Relaxed structures from a DFT study of these cases:
- an O vacancy with added H near the interface of amorphous HfO2 on amorphous InGa3Zn2O8
- an O vacancy near the interface of amorphous HfO2 on amorphous InGa3Zn2O8

They can include metastable forms and reference structures, such as a clean host or a free molecule. Learned potentials proposed many of the starting structures, and made any amorphous part.

A periodic cell (Ga30HHf40In10O159Zn20, charge +1), relaxed in r2SCAN:
260
Lattice="11 0 0 0 11 0 0 0 25.96" pbc="T T T"
O 6.297 8.403 0
Ga 0.893 4.839 0.186
O 0.665 1.33 0.372
Ga 1.821 9.365 0.55
O 4.53 5.74 0.736
O 4.287 10.987 0.655
O 0.511 8.088 0.849
O 10.298 5.83 0.933
O 3.452 8.458 0.904
Zn 4.789 1.881 0.994
In 9.768 2.44 1.096
O 7.724 9.959 1.307
Zn 7.311 0.847 1.716
O 1.846 5.508 1.674
O 7.186 5.857 1.706
Zn 7.085 7.97 1.777
In 9.809 9.796 1.82
O 1.065 10.373 1.943
Ga 1.423 1.292 2.133
O 6.237 2.618 2.137
Zn 5.717 4.571 2.076
Ga 4.505 9.773 2.091
O 3.174 2.026 2.182
Ga 0.52 6.772 2.269
O 9.025 7.766 2.338
O 0.605 3.033 2.375
O 9.356 0.854 2.461
O 8.911 3.725 2.549
Ga 8.898 5.614 2.532
In 3.477 6.763 2.459
Zn 2.644 3.838 2.707
O 5.231 8.076 2.856
O 5.779 0.053 2.97
O 1.723 7.854 3.156
O 4.247 4.902 3.383
O 3.358 10.16 3.491
Zn 7.565 2.865 3.623
O 10.594 5.797 3.553
Zn 4.065 1.006 3.709
Ga 1.516 9.66 3.733
Ga 0.162 4.066 3.878
O 10.303 9.632 3.978
O 1.17 0.754 4.066
O 8.176 6.04 4.297
In 10.074 0.787 4.496
In 9.046 7.949 4.489
Ga 6.737 10.643 4.466
O 1.895 4.269 4.565
Ga 5.433 7.882 4.715
O 7.087 8.879 4.698
O 8.002 0.975 4.924
O 3.459 6.901 4.884
O 10.232 2.958 5.016
O 6.611 3.542 5.107
Ga 3.46 5.053 5.166
O 3.674 1.984 5.257
Ga 7.195 5.187 5.544
O 1.604 9.322 5.596
O 5.867 6.424 5.711
O 5.843 0.233 5.969
In 1.89 1.264 6.004
Ga 2.74 8.027 6.127
Zn 5.048 2.908 6.159
O 4.556 8.691 6.358
O 9.699 7.91 6.462
O 10.784 0.328 6.55
Ga 7.411 1.128 6.749
Zn 10.988 9.321 6.67
Ga 10.414 3.398 6.786
O 4.058 4.529 6.853
Ga 4.715 10.387 7.116
O 1.034 2.666 7.298
O 10.479 5.148 7.271
O 7.876 5.207 7.289
O 3.006 0.033 7.39
Zn 5.612 7.207 7.414
O 9.043 2.323 7.542
O 6.256 2.32 7.58
Ga 9.059 6.632 7.619
O 2.005 7.437 7.71
O 8.252 10.762 7.763
Ga 9.873 0.63 8.18
Zn 0.889 5.889 8.219
O 7.337 7.656 8.238
In 7.647 3.601 8.652
O 0.359 9.807 8.651
O 5.712 10.435 8.653
Ga 4.173 4.659 8.78
Ga 7.383 9.434 8.844
O 4.5 6.642 8.9
Ga 2.156 10.335 8.875
Zn 1.745 2.63 9.005
Zn 5.381 1.551 9.211
O 3.73 2.881 9.2
O 10.155 6.893 9.199
Ga 2.794 7.4 9.458
O 5.977 4.604 9.639
O 2.314 5.478 9.575
O 3.414 9.182 9.581
O 1.922 0.768 9.963
O 9.883 1.007 10.003
Ga 10.666 8.681 9.993
O 7.128 2.035 10.056
O 8.881 9.293 10.078
In 6.241 6.644 10.215
O 8.813 4.148 10.438
O 6.347 8.84 10.512
Ga 9.497 5.867 10.648
O 1.286 7.845 10.627
O 1.083 3.157 10.724
Ga 4.795 9.924 10.687
O 4.783 0.753 10.87
Ga 8.291 0.977 10.984
Zn 0.479 0.401 11.127
O 8.084 6.833 11.189
In 3.203 2.018 11.283
Ga 1.77 4.84 11.329
Zn 7.088 3.493 11.482
Ga 7.905 8.76 11.648
O 10.918 5.335 11.665
O 3.411 4.045 11.782
O 10.939 9.57 11.847
O 5.016 6.654 11.92
In 10.217 3.146 11.967
O 7.848 10.658 12.191
O 4.426 9.43 12.417
O 8.213 2.142 12.508
Ga 1.004 8.062 12.524
Ga 4.652 5.041 12.613
O 10.759 1.223 12.704
O 2.018 6.326 12.844
O 2.519 0.972 12.938
O 6.117 4.001 12.995
Zn 5.603 8.097 13.175
Zn 9.828 10.514 13.151
O 0.966 3.632 13.324
O 10.477 7.34 13.413
O 7.513 8.261 13.366
H 9.494 4.324 13.606
Zn 3.267 10.281 13.589
Hf 0.236 5.471 13.851
Hf 7.181 0.899 14.062
O 1.963 8.649 14.08
Hf 1.222 1.826 14.227
O 4.288 5.232 14.47
Zn 8.851 7.436 14.489
Hf 3.114 6.947 14.704
O 8.709 10.726 14.701
O 5.394 1.913 14.781
O 4.871 7.929 14.969
Hf 5.719 3.925 15.084
O 0.429 0.057 15.216
O 6.071 10.533 15.239
O 10.508 2.455 15.267
O 1.635 5.664 15.331
O 7.99 2.164 15.384
O 3.108 10.61 15.497
O 2.464 2.533 15.614
O 7.314 4.993 15.598
O 10.087 5.718 15.57
Hf 9.131 3.941 15.89
Hf 9.673 0.84 16.071
O 7.975 7.797 16.161
Hf 1.415 9.528 16.182
Hf 4.644 0.657 16.272
Hf 6.174 8.775 16.373
O 2.604 7.688 16.583
O 10.917 8.031 16.676
O 0.097 3.984 17.131
O 5.382 3.957 17.068
Hf 0.709 6.176 17.068
Hf 1.959 3.076 17.405
O 10.132 10.348 17.462
O 6.068 1.187 17.649
O 5.478 7.214 17.578
O 4.817 9.807 17.604
O 8.494 4.276 17.729
Hf 6.853 5.626 17.767
Hf 9.12 8.466 17.77
O 3.579 1.816 17.913
O 9.481 1.836 17.868
O 7.45 9.655 17.903
O 2.139 10.024 17.921
O 2.292 4.987 18.013
Hf 3.639 8.125 18.39
O 1.053 1.641 18.525
O 8.237 6.819 18.698
Hf 5.36 2.821 18.81
Hf 10.099 3.62 18.933
O 10.772 5.749 18.895
O 1.661 7.555 19.02
Hf 10.216 0.423 19.189
Hf 6.57 0.007 19.279
Hf 2.764 0.427 19.348
O 6.135 4.767 19.411
O 10.136 8.418 19.557
O 3.855 6.504 19.686
O 7.018 2.104 19.82
Hf 1.816 5.673 19.941
O 4.736 0.926 19.996
O 3.419 9.447 20.046
O 8.492 10.808 20.106
O 0.868 3.843 20.205
O 0.851 10.758 20.219
O 8.917 4.505 20.294
O 9.965 2.063 20.44
O 4.245 3.436 20.417
Hf 9.472 6.484 20.454
Hf 0.934 8.759 20.56
O 6.231 9.767 20.927
O 2.441 1.58 21.094
Hf 4.772 5.338 21.157
Hf 7.639 3.282 21.326
O 0.418 6.755 21.289
O 8.099 7.686 21.333
Hf 0.64 2.273 21.519
O 2.695 5.58 21.752
Hf 8.176 9.632 21.815
Hf 4.445 9.043 21.855
Hf 4.266 2.01 22.006
O 6.659 4.918 21.983
O 5.338 7.182 22.013
O 10.331 9.437 21.959
O 2.339 8.421 22.096
O 6.269 2.14 22.512
O 9.146 5.711 22.498
O 4.285 10.959 22.516
O 8.748 2.791 22.933
O 4.279 3.97 22.893
Hf 7.261 6.691 22.966
O 0.527 3.477 23.091
Hf 1.678 6.762 23.088
O 0.483 0.932 23.207
O 7.203 8.736 23.468
O 8.729 10.757 23.49
Hf 10.728 10.152 23.768
Hf 9.708 4.353 23.853
O 3.206 1.708 24.002
O 0.401 8.204 23.985
O 4.289 8.913 24.007
Hf 7.132 2.207 24.424
O 3.132 6.351 24.409
O 0.338 5.781 24.497
O 5.817 5.964 24.47
Hf 3.957 10.851 24.552
O 6.103 0.311 24.696
Hf 1.31 2.171 24.663
Hf 4.177 4.478 24.781
O 8.47 6.667 24.756
O 1.93 10.301 24.942
O 8.059 3.959 25.025
Hf 7.532 9.954 25.141
O 5.452 3.001 25.406
Hf 10.224 7.349 25.391
Hf 4.652 7.455 25.369
O 10.707 3.483 25.511
O 2.359 3.818 25.463
O 9.643 9.421 25.501
Zn 7.243 5.501 25.808
O 8.242 1.299 25.888

A periodic cell (Ga30HHf40In10O159Zn20, charge +3), relaxed in r2SCAN:
260
Lattice="11 0 0 0 11 0 0 0 25.96" pbc="T T T"
Ga 0.892 4.82 0.251
O 0.645 1.3 0.356
Ga 1.853 9.315 0.562
O 4.566 5.699 0.734
O 4.303 10.976 0.658
O 0.648 7.951 0.78
O 3.508 8.434 0.913
Zn 4.793 1.869 1.02
O 10.289 5.793 0.98
In 9.738 2.436 1.082
O 7.696 9.959 1.337
Zn 7.289 0.853 1.71
O 1.861 5.492 1.728
O 7.213 5.856 1.712
Zn 7.128 7.957 1.795
In 9.794 9.843 1.83
O 1.036 10.338 1.917
Ga 1.406 1.283 2.111
O 6.252 2.609 2.145
Zn 5.753 4.564 2.129
Ga 4.518 9.76 2.093
O 3.166 2.004 2.179
O 0.603 3.033 2.349
Ga 0.52 6.767 2.297
O 9.109 7.793 2.299
O 9.34 0.872 2.464
Ga 8.922 5.584 2.534
In 3.471 6.769 2.478
O 8.914 3.705 2.566
Zn 2.661 3.815 2.714
O 5.253 8.065 2.847
O 5.759 0.051 2.968
O 1.698 7.872 3.177
O 4.253 4.901 3.386
O 3.342 10.135 3.467
Zn 7.588 2.82 3.64
O 10.6 5.786 3.586
Zn 4.024 0.97 3.709
Ga 1.491 9.68 3.729
Ga 0.178 4.051 3.868
O 1.166 0.76 4.047
O 10.311 9.663 3.989
O 8.17 6.091 4.263
Ga 6.754 10.648 4.434
In 10.077 0.804 4.495
In 9.1 7.962 4.47
O 1.905 4.215 4.579
Ga 5.474 7.915 4.688
O 7.131 8.891 4.676
O 8.001 0.998 4.899
O 3.415 6.894 4.867
O 10.244 2.954 5.014
O 6.595 3.568 5.072
Ga 3.442 5.065 5.153
O 3.654 1.916 5.277
Ga 7.177 5.218 5.483
O 1.626 9.401 5.607
O 5.835 6.437 5.675
O 5.856 0.233 5.934
In 1.855 1.264 6.022
Zn 5.029 2.913 6.073
Ga 2.737 8.063 6.076
O 4.551 8.724 6.292
O 9.752 7.935 6.454
O 10.779 0.34 6.566
Ga 7.403 1.128 6.72
Zn 0.023 9.355 6.704
Ga 10.397 3.421 6.778
O 4.045 4.516 6.829
Ga 4.701 10.411 7.066
O 7.874 5.232 7.216
O 10.493 5.182 7.224
O 0.979 2.645 7.347
Zn 5.658 7.276 7.359
O 3.018 0.082 7.46
O 6.203 2.312 7.522
O 9 2.344 7.494
Ga 9.07 6.636 7.551
O 1.989 7.502 7.679
O 8.256 10.797 7.771
Zn 0.937 5.901 8.124
Ga 9.852 0.71 8.169
O 7.377 7.684 8.194
In 7.539 3.62 8.54
O 5.704 10.404 8.597
Ga 4.154 4.67 8.714
O 0.396 9.868 8.727
O 4.509 6.772 8.823
Ga 7.384 9.451 8.807
Zn 1.738 2.702 9.043
Ga 2.182 10.451 8.965
Zn 5.352 1.514 9.12
O 3.691 2.894 9.243
O 10.134 6.87 9.195
Ga 2.813 7.478 9.392
O 2.433 5.504 9.46
O 5.89 4.65 9.594
O 3.352 9.258 9.766
O 9.847 1.079 10.017
O 7.068 2.036 10.006
Ga 10.656 8.641 9.955
O 1.857 0.906 10.062
O 8.887 9.317 10.084
O 8.724 4.138 10.19
In 6.147 6.695 10.178
O 0.739 3.638 10.475
Ga 9.294 5.831 10.478
O 6.353 8.856 10.489
O 1.255 7.753 10.554
O 4.832 0.734 10.799
Ga 4.84 9.918 10.765
Ga 8.211 0.993 10.981
Zn 0.378 0.244 11.07
O 7.969 6.839 11.145
Ga 1.9 4.873 11.168
In 3.327 1.937 11.338
Zn 7.024 3.484 11.402
Ga 7.903 8.794 11.631
In 10.188 2.99 11.72
O 3.372 3.96 11.821
O 4.878 6.756 11.899
O 10.932 9.463 11.853
O 9.982 5.206 12.143
O 7.691 10.706 12.179
O 8.299 2.275 12.403
Ga 4.603 5.101 12.535
O 1.752 6.095 12.546
Ga 1.032 7.969 12.46
O 4.741 9.653 12.584
O 10.749 1.108 12.662
H 9.189 5.372 12.686
O 6.091 4.11 12.914
O 2.549 0.92 12.967
Zn 5.682 8.094 13.207
O 0.748 3.542 13.286
O 7.605 8.232 13.354
Zn 10.06 10.337 13.366
O 10.656 7.368 13.624
Zn 3.349 10.255 13.684
O 2.25 8.484 13.827
Hf 0.347 5.42 13.938
Hf 7.082 0.637 14.051
Hf 1.126 1.728 14.151
O 4.186 5.27 14.39
O 5.35 1.85 14.453
Zn 8.848 7.305 14.503
O 9.494 5.242 14.739
O 8.685 10.528 14.702
Hf 3.264 7.067 14.844
Hf 5.516 3.831 14.964
O 5.023 7.941 15.033
O 0.386 10.887 15.074
O 7.943 1.955 15.346
O 10.483 2.313 15.319
O 1.645 5.817 15.384
O 5.962 10.568 15.354
O 2.462 2.253 15.58
O 3.119 10.533 15.621
O 7.053 4.696 15.803
Hf 8.999 3.706 15.889
Hf 9.609 0.702 16.063
Hf 4.463 1.02 16.165
O 7.952 7.612 16.264
Hf 1.396 9.584 16.376
Hf 6.222 8.856 16.526
O 4.693 3.239 16.684
O 2.703 7.756 16.688
O 10.952 7.904 16.687
O 0.223 4.175 16.958
Hf 2.003 3.074 17.335
Hf 1.008 6.248 17.302
O 10.377 10.334 17.446
O 5.89 1.09 17.611
O 8.747 4.481 17.642
Hf 7.075 5.783 17.648
O 5.489 7.157 17.561
O 9.357 1.833 17.787
Hf 9.238 8.447 17.788
O 7.671 9.786 17.754
O 3.383 1.663 18.034
O 2.424 4.913 18.144
O 5.065 9.613 18.075
O 2.099 10.084 18.061
O 0.818 1.962 18.514
Hf 3.788 8.015 18.551
Hf 5.287 2.756 18.75
O 6.138 4.572 18.81
O 8.319 6.902 18.779
Hf 10.239 3.647 18.863
O 10.875 5.738 18.939
O 1.75 7.469 19.038
Hf 10.153 0.489 19.188
Hf 6.507 10.934 19.265
Hf 2.794 0.388 19.52
O 10.25 8.42 19.542
O 6.984 2.032 19.749
O 3.936 6.455 19.847
O 4.73 0.903 20.068
Hf 1.854 5.618 20.1
O 8.491 10.753 20.082
O 8.932 4.479 20.186
O 3.337 9.406 20.157
O 0.799 10.862 20.24
O 9.882 2.096 20.448
O 0.817 3.892 20.353
O 4.385 3.473 20.465
Hf 9.537 6.435 20.49
Hf 0.981 8.8 20.608
O 6.243 9.743 20.972
O 2.438 1.677 21.127
Hf 7.731 3.184 21.246
O 0.481 6.785 21.317
O 8.174 7.673 21.34
Hf 4.742 5.306 21.392
Hf 0.583 2.245 21.567
O 6.72 4.893 21.801
Hf 8.211 9.612 21.831
O 2.686 5.539 21.901
Hf 4.457 9.027 21.942
O 10.392 9.45 21.961
Hf 4.299 2.011 22.053
O 5.383 7.171 22.101
O 2.346 8.423 22.192
O 9.194 5.646 22.431
O 6.306 2.124 22.48
O 4.255 10.954 22.53
O 8.753 2.801 22.949
Hf 7.324 6.651 22.949
O 4.322 3.954 22.977
O 0.506 3.456 23.132
O 0.51 0.909 23.227
Hf 1.669 6.773 23.195
O 7.325 8.666 23.505
O 8.764 10.738 23.503
Hf 10.749 10.138 23.807
Hf 9.685 4.375 23.916
O 3.213 1.707 24.033
O 0.33 8.174 23.999
O 4.35 8.914 24.047
Hf 7.147 2.165 24.41
O 5.867 5.916 24.458
O 3.165 6.356 24.456
O 0.352 5.768 24.559
Hf 3.946 10.852 24.581
O 6.106 0.277 24.663
Hf 1.308 2.186 24.678
O 8.562 6.439 24.701
Hf 4.189 4.455 24.895
O 1.941 10.242 24.945
O 8.078 3.861 25.11
Hf 7.549 9.957 25.168
O 5.465 2.956 25.418
Hf 4.719 7.431 25.38
O 10.714 3.477 25.535
O 2.366 3.805 25.523
Hf 10.208 7.333 25.452
O 9.655 9.395 25.557
Zn 7.243 5.43 25.827
O 8.241 1.214 25.868
O 6.388 8.342 25.948

A periodic cell (Ga30HHf40In10O159Zn20, charge +3), relaxed in r2SCAN:
260
Lattice="11 0 0 0 11 0 0 0 25.96" pbc="T T T"
O 6.272 8.422 0.007
Ga 0.858 4.819 0.234
O 0.631 1.33 0.401
Ga 1.809 9.36 0.575
O 4.527 5.722 0.747
O 4.29 10.992 0.666
O 0.482 8.101 0.87
O 3.444 8.459 0.926
Zn 4.791 1.886 1.012
O 10.278 5.819 0.961
In 9.743 2.444 1.106
O 7.714 9.977 1.298
Zn 7.299 0.859 1.705
O 1.841 5.533 1.687
O 7.186 5.863 1.707
Zn 7.091 7.979 1.772
In 9.808 9.815 1.815
O 1.07 10.389 1.954
Ga 1.424 1.314 2.138
O 6.244 2.627 2.147
Zn 5.73 4.577 2.108
Ga 4.51 9.781 2.103
O 3.177 2.042 2.185
Ga 0.522 6.795 2.291
O 9.029 7.794 2.32
O 0.615 3.073 2.36
O 9.345 0.862 2.459
Ga 8.899 5.624 2.533
In 3.475 6.778 2.486
O 8.916 3.736 2.565
Zn 2.655 3.853 2.719
O 5.246 8.088 2.853
O 5.785 0.067 2.973
O 1.725 7.875 3.176
O 4.255 4.919 3.396
O 3.368 10.175 3.503
Zn 7.574 2.866 3.632
O 10.591 5.828 3.572
Zn 4.078 1.022 3.706
Ga 1.522 9.684 3.734
Ga 0.174 4.097 3.869
O 10.319 9.66 3.984
O 1.177 0.791 4.057
O 8.169 6.087 4.277
In 10.091 0.814 4.485
In 9.069 7.976 4.475
Ga 6.764 10.675 4.458
O 1.902 4.29 4.582
Ga 5.468 7.911 4.704
O 7.114 8.914 4.706
O 8.027 1.017 4.911
O 3.475 6.925 4.887
O 10.262 2.983 5.017
O 6.63 3.573 5.112
O 3.693 2.012 5.249
Ga 3.468 5.079 5.172
Ga 7.206 5.226 5.526
O 1.634 9.38 5.606
O 5.88 6.461 5.719
O 5.883 0.292 5.959
In 1.905 1.299 5.98
Zn 5.072 2.93 6.144
Ga 2.776 8.081 6.106
O 4.588 8.741 6.34
O 9.735 7.953 6.452
O 10.816 0.364 6.552
Ga 7.452 1.186 6.729
Zn 0.009 9.37 6.66
Ga 10.454 3.446 6.774
O 4.075 4.547 6.856
Ga 4.752 10.44 7.087
O 1.052 2.68 7.309
O 10.532 5.193 7.271
O 7.923 5.26 7.254
O 3.053 0.098 7.386
Zn 5.671 7.294 7.399
O 9.078 2.379 7.532
O 6.296 2.367 7.576
Ga 9.12 6.658 7.589
O 2.062 7.495 7.709
O 8.298 10.839 7.774
Zn 0.977 5.936 8.145
Ga 9.916 0.72 8.165
O 7.398 7.702 8.255
In 7.673 3.668 8.615
O 5.749 10.46 8.63
O 0.425 9.848 8.675
Ga 4.263 4.718 8.752
Ga 7.438 9.497 8.816
Zn 1.906 2.645 8.939
O 4.57 6.71 8.888
Ga 2.22 10.38 8.855
Zn 5.474 1.576 9.197
O 3.832 2.935 9.218
O 10.214 6.956 9.183
Ga 2.868 7.449 9.44
O 2.4 5.524 9.539
O 6.035 4.678 9.637
O 3.448 9.228 9.609
O 2.002 0.804 9.975
O 9.976 1.109 10.008
Ga 10.723 8.683 9.963
O 7.178 2.126 10.081
O 8.947 9.393 10.081
In 6.33 6.71 10.182
O 8.905 4.251 10.29
O 6.417 8.903 10.492
Ga 9.561 5.93 10.618
O 1.343 7.817 10.648
O 1.248 3.223 10.676
Ga 4.857 9.965 10.663
O 4.883 0.782 10.851
Zn 0.536 0.306 11.049
Ga 8.366 1.113 11.002
O 8.168 6.902 11.225
In 3.319 2.039 11.26
Ga 1.889 4.922 11.261
Zn 7.256 3.61 11.498
Ga 7.956 8.844 11.597
In 10.417 3.078 11.666
O 10.951 5.312 11.681
O 3.46 4.055 11.839
O 10.98 9.525 11.839
O 5.08 6.687 11.889
O 7.9 10.826 12.242
O 8.574 2.401 12.379
O 4.548 9.474 12.409
Ga 1.065 8.065 12.531
Ga 4.75 5.066 12.567
O 10.929 1.154 12.686
O 2.079 6.286 12.836
O 2.728 0.958 12.949
O 6.257 4.12 13.014
Zn 9.951 10.524 13.143
Zn 5.632 8.086 13.173
O 7.511 8.453 13.315
O 0.864 3.557 13.389
O 10.559 7.362 13.562
Zn 3.386 10.231 13.617
Hf 0.357 5.468 13.796
Hf 1.33 1.734 14.127
O 2.086 8.589 14.065
Hf 7.217 0.584 14.166
H 8.633 5.203 14.335
O 4.28 5.212 14.434
O 9.512 4.81 14.459
Zn 8.948 7.961 14.461
O 5.59 1.922 14.698
Hf 3.177 6.912 14.742
O 8.865 10.43 14.736
O 4.906 7.901 14.976
Hf 5.711 3.925 15.071
O 0.562 10.875 15.075
O 8.293 1.865 15.318
O 6.049 10.498 15.318
O 1.527 5.722 15.397
O 2.785 2.309 15.51
O 3.253 10.471 15.549
O 0.001 2.288 15.679
O 7.359 4.776 15.737
Hf 9.881 0.624 16.057
Hf 9.12 3.566 16.141
O 7.989 7.779 16.114
Hf 4.46 0.95 16.154
Hf 1.521 9.442 16.179
Hf 6.161 8.732 16.481
O 10.899 7.876 16.645
O 2.683 7.621 16.653
O 5.301 3.832 17.041
O 10.921 4.277 17.022
Hf 1.73 2.982 17.144
Hf 0.916 6.247 17.316
O 10.217 10.261 17.481
O 5.845 1.119 17.596
O 5.492 7.062 17.554
O 9.448 1.825 17.741
Hf 6.846 5.501 17.843
Hf 9.125 8.373 17.785
O 3.387 1.827 17.895
O 8.457 4.165 17.882
O 7.518 9.634 17.861
O 2.098 10.085 17.889
O 4.959 9.582 17.966
O 2.232 4.736 18.077
O 0.891 1.826 18.521
Hf 3.713 7.996 18.511
O 8.24 6.747 18.685
Hf 5.209 2.761 18.839
Hf 10.164 3.657 19.029
O 10.816 5.703 19.012
O 1.683 7.421 19.002
Hf 10.065 0.432 19.186
Hf 6.409 10.888 19.219
Hf 2.664 0.446 19.361
O 6.115 4.635 19.46
O 10.166 8.334 19.546
O 3.863 6.387 19.729
O 6.894 2.005 19.765
O 4.6 0.881 19.967
Hf 1.827 5.543 20.08
O 3.225 9.391 20.091
O 8.399 10.749 20.066
O 0.726 10.773 20.154
O 9.864 2.05 20.425
O 0.793 3.826 20.407
O 8.936 4.487 20.369
O 4.149 3.416 20.471
Hf 9.482 6.475 20.542
Hf 0.944 8.754 20.582
O 6.142 9.735 20.917
O 2.347 1.544 21.13
Hf 7.569 3.215 21.261
Hf 4.775 5.279 21.277
O 0.452 6.741 21.319
O 8.052 7.671 21.314
Hf 0.533 2.166 21.588
Hf 8.109 9.613 21.805
O 2.7 5.576 21.854
Hf 4.372 9.025 21.91
O 10.315 9.403 21.937
O 6.68 4.891 22.003
O 5.294 7.162 22.029
Hf 4.188 1.995 22.06
O 2.284 8.428 22.166
O 6.214 2.122 22.478
O 4.237 10.947 22.53
O 9.164 5.776 22.556
O 8.709 2.782 22.879
O 4.278 3.956 22.949
Hf 7.239 6.692 23.003
O 0.5 3.418 23.126
Hf 1.64 6.76 23.17
O 0.443 0.89 23.257
O 7.149 8.734 23.452
O 8.7 10.728 23.462
Hf 9.693 4.315 23.835
Hf 10.681 10.108 23.774
O 3.177 1.699 24.015
O 0.355 8.184 24.02
O 4.263 8.903 24.027
Hf 7.097 2.207 24.406
O 0.297 5.762 24.53
O 5.791 5.964 24.475
O 3.099 6.351 24.47
Hf 3.932 10.842 24.582
O 6.081 0.312 24.678
Hf 1.284 2.159 24.701
O 8.405 6.724 24.8
Hf 4.15 4.478 24.85
O 8.032 3.967 24.98
O 1.92 10.294 24.966
Hf 7.506 9.955 25.143
O 5.437 2.993 25.416
Hf 10.179 7.332 25.434
Hf 4.638 7.452 25.401
O 10.668 3.477 25.517
O 2.33 3.801 25.5
O 9.613 9.423 25.5
Zn 7.223 5.484 25.816
O 8.216 1.313 25.864
